Relaxed structures from a DFT study of interstitial H near the interface of amorphous Al2O3 on β-Ga2O3(-201)

They can include metastable forms and reference structures, such as a clean host or a free molecule. Learned potentials proposed many of the starting structures, and made any amorphous part.

A periodic cell (Al48Ga60HO162, charge -1), relaxed in r2SCAN:
271
Lattice="10.5862 0 0 0.3246 10.5813 0 0 0 25.3893" pbc="T T T"
Al 0.447 9.909 0.05
Ga 3.651 6.724 0.212
Ga 5.998 8.639 0.178
Ga 7.801 0.169 0.425
Ga 9.912 2.218 0.405
Ga 1.624 4.267 0.399
O 5.451 6.893 0.766
O 6.852 4.168 0.928
O 3.158 5.065 0.914
O 1.048 2.658 1.042
O 7.639 9.077 1.021
H 4.97 3.45 1.106
O 0.356 5.532 1.09
O 4.809 9.818 1.117
O 9.578 0.445 1.18
O 3.729 1.603 1.187
O 8.443 6.24 1.214
O 6.638 1.455 1.251
O 2.599 7.747 1.3
O 10.492 8.485 1.323
O 1.813 10.396 1.329
O 9.093 3.278 1.671
Ga 6.547 5.855 1.956
Ga 2.09 1.563 2.196
Ga 4.151 3.974 2.213
Ga 8.711 8.032 2.199
Ga 3.252 9.297 2.167
Ga 1.064 7.199 2.273
Ga 5.059 0.862 2.408
Ga 7.314 2.933 2.412
Ga 9.456 4.958 2.513
Ga 10.849 10.113 2.651
O 2.754 3.203 3.219
O 4.994 5.378 3.172
O 7.13 7.378 3.15
O 3.318 0.365 3.336
O 9.942 6.728 3.306
O 5.594 2.498 3.375
O 7.703 4.666 3.367
O 1.481 8.832 3.444
O 0.626 1.103 3.471
O 2.112 6.048 3.481
O 4.284 8.223 3.468
O 9.258 9.462 3.471
O 6.446 10.275 3.504
O 8.302 1.787 3.647
O 10.556 3.998 3.706
Ga 3.819 6.54 4.002
Ga 6.006 8.554 4.002
Ga 9.999 2.299 4.109
Ga 1.692 4.38 4.138
Ga 7.78 0.122 4.153
Ga 3.22 0.513 5.174
Ga 5.429 2.634 5.195
Ga 7.581 4.777 5.203
Ga 9.786 6.88 5.163
Ga 1.403 8.949 5.272
O 4.908 0.963 5.769
O 7.096 3.113 5.816
O 9.268 5.227 5.793
O 0.874 7.28 5.798
O 3.078 9.436 5.805
O 3.692 6.61 5.909
O 5.885 8.712 5.91
O 7.701 0.258 6.01
O 2.092 1.714 5.987
O 9.894 2.393 5.999
O 4.261 3.83 5.961
O 1.534 4.499 5.997
O 6.433 5.962 5.968
O 8.636 8.056 5.972
O 10.816 10.165 6.002
Ga 0.524 1.142 6.979
Ga 8.137 2.029 7.015
Ga 2.717 3.245 6.992
Ga 10.313 4.137 7
Ga 4.884 5.372 6.956
Ga 1.928 6.232 7.001
Ga 7.075 7.49 6.963
Ga 4.128 8.348 6.962
Ga 9.251 9.594 6.99
Ga 6.279 10.479 6.984
O 9.338 0.776 8.014
O 6.582 1.436 8.036
O 0.942 2.896 8.011
O 3.143 5.02 8.017
O 0.376 5.651 8.049
O 5.306 7.124 7.996
O 2.559 7.775 8.005
O 7.48 9.227 8.006
O 4.746 9.883 8.015
O 8.77 3.559 8.056
O 1.555 0.074 8.238
O 3.745 2.193 8.241
O 5.912 4.325 8.245
O 8.098 6.432 8.243
O 10.284 8.531 8.241
Ga 3.259 0.502 8.767
Ga 5.436 2.64 8.797
Ga 7.606 4.758 8.808
Ga 9.797 6.851 8.799
Ga 1.399 8.967 8.778
Ga 9.205 0.916 9.861
Ga 0.798 3.048 9.858
Ga 2.997 5.153 9.874
Ga 5.185 7.257 9.852
Ga 7.359 9.368 9.858
O 0.311 1.366 10.429
O 2.495 3.474 10.427
O 6.87 7.695 10.447
O 9.045 9.818 10.434
O 4.682 5.597 10.463
O 3.13 0.64 10.634
O 8.049 2.114 10.645
O 10.227 4.241 10.645
O 4.018 8.441 10.63
O 1.265 9.095 10.643
O 6.196 10.574 10.621
O 5.306 2.775 10.665
O 7.484 4.896 10.682
O 1.839 6.34 10.676
O 9.678 6.995 10.671
Ga 1.361 0.281 11.63
Ga 6.49 1.53 11.649
Ga 4.65 9.986 11.628
Ga 3.541 2.41 11.664
Ga 8.676 3.659 11.661
Ga 5.711 4.529 11.713
Ga 0.268 5.769 11.688
Ga 7.901 6.633 11.713
Ga 2.464 7.877 11.664
Ga 10.093 8.738 11.667
O 10.715 10.286 12.642
O 4.737 1.171 12.718
O 1.996 1.808 12.652
O 6.936 3.297 12.743
O 4.138 3.955 12.677
O 6.337 6.066 12.72
O 8.539 8.175 12.678
O 2.88 9.612 12.673
O 7.522 0.452 12.848
O 9.717 2.587 12.847
O 9.124 5.418 12.777
O 0.691 7.538 12.789
O 5.685 8.918 12.844
O 1.303 4.685 12.863
O 3.466 6.852 12.957
Ga 9.223 0.904 13.348
Ga 0.83 3.004 13.392
Ga 7.373 9.353 13.416
Ga 2.975 5.154 13.456
Ga 5.167 7.273 13.464
Al 2.786 9.735 14.439
Al 4.663 1.21 14.517
Al 6.883 3.381 14.537
Al 9.133 5.497 14.595
Al 0.558 7.644 14.599
O 4.443 10.153 14.943
O 6.29 1.761 15.001
O 1.289 0.253 15.145
O 8.539 3.878 15.076
O 10.768 5.975 15.114
O 9.081 0.986 15.187
O 0.739 2.927 15.223
O 5.663 4.53 15.21
O 2.158 8.24 15.161
O 2.881 5.055 15.265
O 8.006 6.679 15.315
O 5.33 7.373 15.313
O 7.262 9.491 15.257
O 3.521 2.309 15.353
O 9.981 8.758 15.397
Al 6.428 6.07 15.921
Al 1.851 1.722 16.011
Al 7.3 0.678 16.115
Al 4.057 3.897 16.094
Al 9.633 2.736 16.21
Al 5.556 9.053 16.162
Al 10.495 10.359 16.17
Al 1.349 5.151 16.437
Al 8.451 8.296 16.424
Al 2.33 8.307 16.968
O 5.632 0.128 17.054
O 0.101 1.38 17.123
O 7.963 2.263 17.058
O 10.463 4.177 17.181
O 8.714 10.205 17.236
O 1.491 6.779 17.333
O 6.74 8.083 17.338
O 3.94 9.042 17.253
O 2.632 4.159 17.419
O 6.92 5.25 17.397
O 1.03 9.461 17.448
O 2.596 1.032 17.543
O 5.081 3.511 17.658
O 9.298 7.19 17.696
Al 4.08 0.132 17.908
Al 6.961 3.4 18.092
Al 1.066 0.43 18.287
Al 8.203 5.939 18.367
Al 3.793 4.106 18.716
Al 0.313 7.421 18.681
Al 7.786 0.53 18.82
Al 10.204 4.095 18.914
O 8.45 4.246 18.984
Al 6.617 8.267 19.114
O 6.608 1.898 19.152
O 10.685 5.743 19.538
O 4.15 5.562 19.635
O 2.083 7.899 19.598
O 4.35 0.427 19.653
O 7.475 6.804 19.723
O 4.911 8.335 19.704
O 7.53 9.632 19.708
O 0.452 2.862 19.847
O 9.134 0.691 19.888
O 10.276 8.585 19.909
O 1.155 0.163 19.953
O 3.458 2.918 19.976
Al 3.589 7.174 20.1
Al 5.187 2.049 20.251
Al 1.924 3.059 20.815
Al 1.209 9.089 20.846
Al 4.402 9.704 20.797
Al 10.522 1.266 20.908
O 5.769 3.708 20.915
Al 9.041 9.609 20.876
Al 5.013 5.292 21.318
Al 0.315 5.823 21.285
Al 7.974 6.5 21.403
O 1.651 4.66 21.638
O 2.897 9.398 21.748
O 9.238 5.244 21.823
O 4.071 6.847 21.779
O 5.366 1.452 21.944
O 8.614 8.046 21.931
O 10.588 10.232 21.915
O 1.568 1.815 21.953
O 0.872 7.342 21.966
O 6.389 6.23 22.068
O 5.532 9.302 22.085
O 9.516 2.211 22.238
O 8.135 10.574 22.315
Al 6.147 0.064 22.743
Al 5.575 3.11 22.72
O 4.267 4.395 22.734
Al 5.46 7.627 22.835
Al 8.896 3.736 22.887
Al 2.628 4.767 23.146
Al 9.264 0.652 23.231
O 7.181 3.654 23.359
Al 3.075 9.383 23.544
Al 1.74 1.709 23.684
Al 0.934 7.372 23.705
Al 8.597 8.301 23.688
O 3.059 0.499 24.043
O 6.891 7.95 23.999
O 2.051 3.413 24.126
O 2.125 6.132 24.153
O 9.831 7.048 24.226
O 4.218 8.111 24.165
O 1.496 8.941 24.248
O 0.241 1.012 24.363
O 5.272 2.41 24.384
O 9.687 4.179 24.429
O 9.398 9.735 24.395
O 6.209 10.494 24.495
O 8.287 1.706 24.695
Al 6.85 2.921 25.05
Al 4.48 0.937 25.114
Al 9.547 5.689 25.32

A periodic cell (Al48Ga60HO162, charge -1), relaxed in r2SCAN:
271
Lattice="10.5862 0 0 0.3246 10.5813 0 0 0 25.3893" pbc="T T T"
Al 0.441 9.94 0.046
Ga 5.955 8.697 0.119
Ga 3.665 6.673 0.22
Ga 7.811 0.168 0.427
Ga 9.858 2.267 0.358
Ga 1.673 4.251 0.44
O 3.364 4.87 0.795
O 5.438 6.954 0.773
O 0.986 2.668 1.039
O 0.424 5.567 1.02
O 7.591 9.097 1.02
O 6.162 4.011 1.127
O 8.41 6.179 1.14
O 4.738 9.967 1.097
O 9.575 0.476 1.164
O 6.6 1.445 1.217
O 3.863 1.923 1.236
O 2.596 7.722 1.271
O 10.476 8.504 1.295
O 1.816 10.46 1.334
O 8.792 3.404 1.408
Ga 6.429 5.902 2.044
Ga 4.329 3.769 2.06
Ga 1.022 7.205 2.227
Ga 8.684 8.033 2.167
Ga 3.182 9.305 2.166
Ga 2.021 1.642 2.276
Ga 5.041 0.81 2.414
Ga 7.246 2.909 2.471
Ga 9.341 4.972 2.485
Ga 10.809 10.182 2.668
O 4.886 5.328 3.098
O 7.098 7.408 3.126
O 2.779 3.228 3.158
O 3.283 0.406 3.305
O 5.497 2.53 3.339
O 7.545 4.756 3.251
O 9.886 6.73 3.262
O 8.277 1.639 3.445
O 10.632 3.978 3.404
O 2.065 6.079 3.429
O 4.26 8.212 3.414
O 1.468 8.873 3.405
O 0.534 1.179 3.497
O 9.25 9.425 3.455
O 6.409 10.26 3.508
Ga 3.774 6.517 3.952
Ga 5.963 8.542 4.006
Ga 1.684 4.391 4.06
Ga 7.762 0.062 4.153
Ga 9.861 2.413 4.151
H 8.75 3.532 4.552
Ga 9.786 6.905 5.134
Ga 3.21 0.498 5.166
Ga 5.361 2.62 5.199
Ga 7.693 4.632 5.176
Ga 1.405 8.944 5.246
O 4.906 0.923 5.733
O 0.889 7.272 5.752
O 3.091 9.408 5.759
O 6.977 3.049 5.9
O 4.211 3.828 5.929
O 1.507 4.48 5.931
O 9.305 5.31 5.87
O 6.5 5.869 5.937
O 3.705 6.589 5.862
O 8.625 8.071 5.941
O 5.88 8.671 5.895
O 7.695 0.244 5.998
O 2.1 1.693 5.986
O 10.816 10.133 6
O 9.925 2.334 6.059
Ga 4.914 5.344 6.903
Ga 7.093 7.429 6.918
Ga 4.132 8.319 6.938
Ga 0.53 1.111 6.969
Ga 8.125 2 7.031
Ga 2.695 3.242 6.981
Ga 10.318 4.129 7
Ga 1.927 6.212 6.963
Ga 9.247 9.576 6.996
Ga 6.281 10.457 6.986
O 9.323 0.737 8.022
O 0.96 2.898 8.01
O 8.758 3.549 8.043
O 3.137 5.008 7.982
O 5.313 7.091 7.961
O 2.561 7.758 7.97
O 7.475 9.2 7.989
O 4.737 9.86 7.99
O 6.579 1.387 8.066
O 0.407 5.633 8.057
O 1.558 0.051 8.226
O 3.75 2.175 8.215
O 5.894 4.313 8.249
O 10.289 8.501 8.229
O 8.096 6.425 8.252
Ga 3.262 0.489 8.752
Ga 5.435 2.621 8.787
Ga 7.593 4.748 8.793
Ga 9.806 6.821 8.79
Ga 1.404 8.941 8.762
Ga 2.996 5.142 9.841
Ga 5.191 7.236 9.822
Ga 7.361 9.349 9.841
Ga 9.207 0.895 9.864
Ga 0.807 3.037 9.855
O 0.317 1.352 10.418
O 2.506 3.465 10.417
O 4.678 5.585 10.449
O 6.867 7.68 10.439
O 9.046 9.795 10.43
O 3.137 0.626 10.62
O 8.056 2.098 10.645
O 10.232 4.226 10.642
O 4.025 8.423 10.61
O 1.272 9.078 10.629
O 6.203 10.555 10.617
O 5.31 2.76 10.659
O 7.484 4.882 10.673
O 1.845 6.325 10.666
O 9.682 6.977 10.664
Ga 1.368 0.268 11.616
Ga 6.494 1.515 11.641
Ga 2.473 7.861 11.648
Ga 4.656 9.968 11.612
Ga 3.549 2.401 11.655
Ga 8.679 3.647 11.655
Ga 5.713 4.519 11.699
Ga 0.274 5.755 11.68
Ga 7.903 6.619 11.702
Ga 10.098 8.721 11.659
O 2.001 1.796 12.641
O 10.721 10.274 12.631
O 4.743 1.162 12.711
O 6.942 3.289 12.736
O 4.145 3.944 12.674
O 6.339 6.053 12.713
O 8.542 8.159 12.673
O 2.888 9.6 12.66
O 7.527 0.442 12.845
O 9.722 2.576 12.843
O 9.129 5.406 12.774
O 0.696 7.527 12.781
O 5.687 8.908 12.839
O 1.307 4.674 12.859
O 3.469 6.843 12.951
Ga 9.23 0.892 13.341
Ga 0.835 2.992 13.385
Ga 2.981 5.143 13.448
Ga 7.377 9.341 13.405
Ga 5.171 7.261 13.455
Al 2.796 9.73 14.427
Al 4.672 1.207 14.509
Al 6.89 3.377 14.527
Al 9.143 5.491 14.591
Al 0.566 7.639 14.59
O 4.451 10.151 14.938
O 6.298 1.758 14.998
O 1.3 0.245 15.14
O 8.546 3.872 15.079
O 0.191 5.973 15.113
O 9.089 0.981 15.182
O 0.746 2.919 15.219
O 5.671 4.524 15.207
O 2.167 8.235 15.154
O 7.269 9.486 15.25
O 2.888 5.049 15.261
O 8.017 6.673 15.313
O 5.338 7.369 15.307
O 3.53 2.306 15.352
O 9.991 8.753 15.392
Al 6.436 6.066 15.913
Al 1.86 1.714 16.005
Al 7.311 0.67 16.104
Al 4.065 3.895 16.093
Al 9.645 2.732 16.209
Al 5.564 9.051 16.155
Al 10.502 10.354 16.167
Al 1.36 5.154 16.437
Al 8.461 8.294 16.419
Al 2.34 8.309 16.959
O 5.646 0.126 17.054
O 0.11 1.375 17.119
O 7.975 2.25 17.069
O 10.478 4.176 17.182
O 3.95 9.045 17.249
O 8.727 10.199 17.227
O 1.506 6.781 17.34
O 6.749 8.081 17.332
O 2.644 4.167 17.423
O 6.926 5.249 17.392
O 1.039 9.458 17.448
O 2.605 1.032 17.541
O 5.089 3.514 17.662
O 9.309 7.192 17.697
Al 4.093 0.137 17.907
Al 6.972 3.404 18.087
Al 1.075 0.429 18.285
Al 8.205 5.946 18.36
Al 3.803 4.114 18.719
Al 0.326 7.428 18.684
Al 7.794 0.546 18.805
Al 10.215 4.109 18.916
O 8.461 4.256 18.98
Al 6.622 8.278 19.106
O 6.617 1.914 19.16
O 4.165 5.566 19.645
O 10.698 5.753 19.551
O 2.097 7.913 19.613
O 4.36 0.443 19.654
O 7.476 6.811 19.716
O 4.915 8.346 19.697
O 7.541 9.641 19.693
O 9.142 0.699 19.877
O 0.461 2.878 19.855
O 10.291 8.593 19.912
O 1.163 0.176 19.955
O 3.474 2.939 19.995
Al 3.602 7.181 20.102
Al 5.204 2.066 20.266
Al 1.931 3.075 20.826
Al 4.404 9.716 20.79
Al 10.52 1.282 20.905
O 5.803 3.723 20.949
Al 1.22 9.105 20.852
Al 9.047 9.616 20.864
Al 5.024 5.304 21.328
Al 0.317 5.832 21.302
Al 7.979 6.506 21.394
O 1.658 4.673 21.661
O 9.23 5.247 21.828
O 4.083 6.868 21.785
O 2.908 9.433 21.766
O 8.63 8.047 21.917
O 10.588 10.246 21.913
O 5.382 1.474 21.957
O 1.559 1.831 21.959
O 0.897 7.343 21.986
O 6.399 6.244 22.068
O 5.548 9.316 22.062
O 9.483 2.22 22.23
O 8.132 10.568 22.307
Al 6.147 0.074 22.74
Al 5.59 3.134 22.749
O 4.277 4.412 22.744
Al 5.474 7.651 22.823
Al 8.874 3.742 22.899
Al 9.248 0.656 23.221
Al 2.643 4.776 23.166
O 7.171 3.701 23.476
Al 3.089 9.427 23.562
Al 1.717 1.735 23.691
Al 0.974 7.39 23.725
Al 8.615 8.3 23.673
O 6.906 7.968 23.984
O 3.034 0.545 24.103
O 2.043 3.429 24.137
O 2.203 6.165 24.184
O 9.861 7.052 24.209
O 4.259 8.176 24.175
O 1.512 8.971 24.26
O 0.215 1.035 24.351
O 5.24 2.417 24.381
O 9.735 4.165 24.402
O 9.398 9.735 24.394
O 6.165 10.496 24.484
O 8.242 1.682 24.67
Al 6.781 2.878 25.142
Al 4.472 0.978 25.152
Al 9.591 5.681 25.288

A periodic cell (Al48Ga60HO162, charge -1), relaxed in r2SCAN:
271
Lattice="10.5862 0 0 0.3246 10.5813 0 0 0 25.3893" pbc="T T T"
Al 0.446 9.878 0.029
Ga 5.941 8.668 0.106
Ga 3.643 6.625 0.24
Ga 9.87 2.163 0.253
Ga 7.786 0.111 0.371
Ga 1.647 4.198 0.414
O 3.336 4.819 0.777
O 5.418 6.933 0.761
O 0.936 2.636 1.047
O 8.518 3.238 0.972
O 7.606 9.035 0.984
O 9.568 0.415 1.121
O 0.371 5.475 1.073
O 4.761 9.942 1.109
O 6.602 1.371 1.238
O 3.872 1.909 1.228
O 8.409 6.045 1.241
O 6.169 4.062 1.303
O 2.605 7.696 1.3
O 10.478 8.453 1.29
O 1.819 10.428 1.318
Ga 4.337 3.749 2.058
Ga 6.326 5.912 2.078
Ga 3.201 9.31 2.147
Ga 8.683 8.011 2.164
Ga 2.029 1.625 2.263
Ga 1.037 7.25 2.287
Ga 5.056 0.792 2.426
Ga 7.306 2.792 2.466
Ga 9.552 5.021 2.536
Ga 10.799 10.186 2.653
O 4.702 5.389 3.045
O 7.079 7.425 3.107
O 2.839 3.18 3.177
O 3.289 0.401 3.299
O 5.535 2.502 3.348
O 9.894 6.751 3.299
O 8.368 1.52 3.437
O 0.2 3.913 3.412
O 4.247 8.245 3.443
O 1.461 8.882 3.415
O 0.555 1.159 3.478
O 8.4 3.938 3.504
O 2.01 6.094 3.486
O 9.268 9.371 3.457
O 6.425 10.248 3.532
H 6.681 5.255 3.777
Ga 3.706 6.58 3.991
Ga 5.951 8.547 4.036
Ga 9.86 2.439 4.056
Ga 1.796 4.363 4.099
Ga 8.111 10.58 4.179
Ga 7.518 4.79 5.049
Ga 3.184 0.544 5.154
Ga 5.376 2.667 5.193
Ga 9.741 6.92 5.173
Ga 1.363 8.993 5.254
O 4.874 0.983 5.739
O 9.224 5.253 5.724
O 7.055 3.113 5.763
O 0.835 7.327 5.779
O 3.048 9.463 5.774
O 9.838 2.45 5.946
O 4.217 3.868 5.947
O 1.509 4.527 5.947
O 3.656 6.644 5.897
O 5.843 8.723 5.921
O 7.664 0.27 6.006
O 2.061 1.749 5.963
O 8.589 8.1 5.971
O 10.769 10.198 5.983
O 6.451 5.955 6.104
Ga 0.478 1.187 6.931
Ga 8.087 2.076 6.99
Ga 2.673 3.284 6.982
Ga 10.254 4.183 6.952
Ga 4.864 5.401 6.964
Ga 1.897 6.262 6.97
Ga 7.048 7.506 6.995
Ga 4.088 8.378 6.967
Ga 9.216 9.627 7.005
Ga 6.241 10.507 6.98
O 9.303 0.821 7.989
O 6.544 1.463 8.018
O 0.896 2.933 7.975
O 8.729 3.597 8.028
O 3.106 5.053 8.002
O 0.341 5.681 8.006
O 5.25 7.169 8.021
O 2.512 7.811 7.984
O 7.442 9.256 8.011
O 4.701 9.925 7.998
O 1.513 0.113 8.21
O 3.708 2.226 8.225
O 10.254 8.562 8.24
O 5.865 4.342 8.27
O 8.085 6.473 8.279
Ga 3.213 0.54 8.754
Ga 5.399 2.656 8.8
Ga 7.566 4.793 8.787
Ga 9.789 6.875 8.805
Ga 1.369 9.008 8.767
Ga 9.184 0.944 9.843
Ga 0.774 3.074 9.83
Ga 2.978 5.177 9.863
Ga 5.161 7.281 9.868
Ga 7.339 9.388 9.865
O 0.291 1.393 10.41
O 2.472 3.496 10.41
O 9.03 9.845 10.424
O 4.657 5.618 10.471
O 6.849 7.718 10.459
O 5.852 0.015 10.621
O 3.107 0.664 10.623
O 8.028 2.135 10.636
O 10.211 4.267 10.631
O 3.994 8.469 10.634
O 1.248 9.124 10.634
O 5.281 2.789 10.668
O 7.465 4.917 10.676
O 1.822 6.365 10.668
O 9.672 7.021 10.674
Ga 1.343 0.308 11.62
Ga 6.473 1.55 11.648
Ga 8.661 3.681 11.646
Ga 4.63 10.011 11.628
Ga 3.521 2.434 11.657
Ga 5.697 4.549 11.711
Ga 0.257 5.788 11.684
Ga 7.887 6.651 11.712
Ga 2.446 7.899 11.664
Ga 10.079 8.764 11.662
O 1.979 1.83 12.641
O 10.701 10.312 12.633
O 4.72 1.189 12.717
O 6.923 3.316 12.741
O 4.123 3.972 12.675
O 6.324 6.084 12.721
O 8.527 8.197 12.673
O 2.866 9.638 12.67
O 7.508 0.472 12.845
O 9.702 2.611 12.837
O 9.117 5.438 12.775
O 0.686 7.563 12.787
O 5.67 8.937 12.843
O 1.292 4.706 12.859
O 3.453 6.871 12.958
Ga 9.21 0.927 13.342
Ga 0.815 3.024 13.386
Ga 7.359 9.372 13.412
Ga 2.964 5.172 13.456
Ga 5.155 7.291 13.466
Al 2.79 9.751 14.436
Al 4.663 1.226 14.517
Al 6.883 3.399 14.536
Al 9.138 5.511 14.594
Al 0.566 7.657 14.597
O 4.446 10.17 14.947
O 6.291 1.776 15.002
O 1.294 0.264 15.146
O 8.542 3.891 15.077
O 0.189 5.989 15.115
O 9.087 0.999 15.182
O 0.738 2.933 15.217
O 5.663 4.548 15.212
O 2.168 8.253 15.159
O 2.88 5.061 15.267
O 8.013 6.693 15.315
O 5.329 7.389 15.315
O 7.26 9.507 15.255
O 3.523 2.324 15.357
O 9.989 8.768 15.394
Al 6.433 6.09 15.926
Al 1.855 1.731 16.013
Al 7.306 0.686 16.111
Al 4.066 3.909 16.097
Al 9.641 2.744 16.206
Al 5.561 9.069 16.165
Al 10.503 10.368 16.167
Al 1.363 5.164 16.441
Al 8.465 8.303 16.424
Al 2.345 8.324 16.964
O 5.646 0.139 17.065
O 0.112 1.389 17.121
O 7.974 2.263 17.059
O 10.484 4.184 17.181
O 8.726 10.206 17.224
O 1.514 6.79 17.336
O 6.749 8.079 17.33
O 3.952 9.062 17.263
O 2.656 4.176 17.431
O 6.937 5.246 17.389
O 1.043 9.471 17.444
O 2.608 1.048 17.551
O 5.102 3.508 17.66
O 9.32 7.186 17.694
Al 4.098 0.154 17.93
Al 6.979 3.398 18.091
Al 1.076 0.436 18.288
Al 8.224 5.933 18.352
Al 3.821 4.1 18.724
Al 0.34 7.404 18.685
Al 7.803 0.527 18.816
Al 10.234 4.092 18.916
O 8.478 4.245 18.976
Al 6.628 8.255 19.107
O 6.636 1.907 19.175
O 10.733 5.73 19.545
O 2.113 7.885 19.624
O 4.383 0.438 19.681
O 4.192 5.545 19.658
O 7.487 6.79 19.707
O 4.925 8.327 19.706
O 7.558 9.613 19.684
O 0.492 2.857 19.843
O 1.192 0.148 19.95
O 9.174 0.668 19.856
O 10.311 8.561 19.911
O 3.511 2.93 20.01
Al 3.619 7.156 20.115
Al 5.24 2.063 20.311
Al 1.958 3.05 20.825
Al 4.414 9.698 20.799
Al 10.546 1.247 20.897
Al 1.239 9.081 20.855
Al 9.063 9.569 20.853
O 5.849 3.711 20.987
Al 5.041 5.276 21.346
Al 0.351 5.806 21.299
Al 7.996 6.463 21.378
O 1.691 4.644 21.668
O 9.264 5.212 21.792
O 4.093 6.84 21.799
O 2.921 9.41 21.776
O 1.591 1.795 21.946
O 8.657 7.991 21.914
O 10.613 10.208 21.895
O 5.427 1.48 22.009
O 0.905 7.312 22.005
O 6.416 6.226 22.06
O 5.559 9.301 22.069
O 9.515 2.173 22.201
O 8.149 10.504 22.257
Al 6.181 0.049 22.741
Al 5.677 3.142 22.814
O 4.32 4.393 22.784
Al 5.487 7.628 22.822
Al 8.954 3.715 22.86
Al 9.251 0.588 23.187
Al 2.672 4.736 23.183
O 7.281 3.726 23.501
Al 3.115 9.402 23.573
Al 1.76 1.685 23.673
Al 0.962 7.343 23.744
Al 8.627 8.226 23.672
O 6.913 7.928 23.982
O 3.097 0.528 24.102
O 2.086 3.368 24.136
O 2.187 6.113 24.209
O 9.847 6.971 24.245
O 4.275 8.151 24.179
O 0.252 0.982 24.325
O 9.864 4.133 24.333
O 1.54 8.919 24.268
O 9.45 9.644 24.351
O 8.236 1.507 24.529
O 5.394 2.452 24.464
O 6.194 10.465 24.486
Al 4.551 1.009 25.154
Al 7.003 2.906 25.2
Al 9.554 5.578 25.304
